Relaxed crystal structures

NaCuS (P4/nmm), relaxed in r2SCAN+rVV10:
{"group": "P4/nmm", "origin": 1, "cell": {"a": 3.858, "c": 6.573}, "sites": [["Cu", "2a", 0, 0, 0], ["S", "2c", 0, 0.5, 0.2213], ["Na", "2c", 0, 0.5, 0.6539]]}

NaCuS (P4/nmm), relaxed in optB88-vdW:
{"group": "P4/nmm", "origin": 1, "cell": {"a": 3.911, "c": 6.618}, "sites": [["Cu", "2a", 0, 0, 0], ["S", "2c", 0, 0.5, 0.2246], ["Na", "2c", 0, 0.5, 0.6549]]}

LiCuS (P4/nmm), relaxed in r2SCAN+rVV10:
{"group": "P4/nmm", "origin": 1, "cell": {"a": 3.908, "c": 5.58}, "sites": [["Cu", "2a", 0, 0, 0], ["Li", "2b", 0, 0, 0.5], ["S", "2c", 0, 0.5, 0.2476]]}

LiCuS (P4/nmm), relaxed in r2SCAN+rVV10:
{"group": "P4/nmm", "origin": 1, "cell": {"a": 3.677, "c": 6.103}, "sites": [["Cu", "2a", 0, 0, 0], ["S", "2c", 0, 0.5, 0.2519], ["Li", "2c", 0, 0.5, 0.6532]]}

BiCuS2 (R-3m), relaxed in r2SCAN+rVV10:
{"group": "R-3m", "cell": {"a": 3.872, "c": 18.075}, "sites": [["Cu", "3a", 0, 0, 0], ["Bi", "3b", 0, 0, 0.5], ["S", "6c", 0, 0, 0.2621]]}
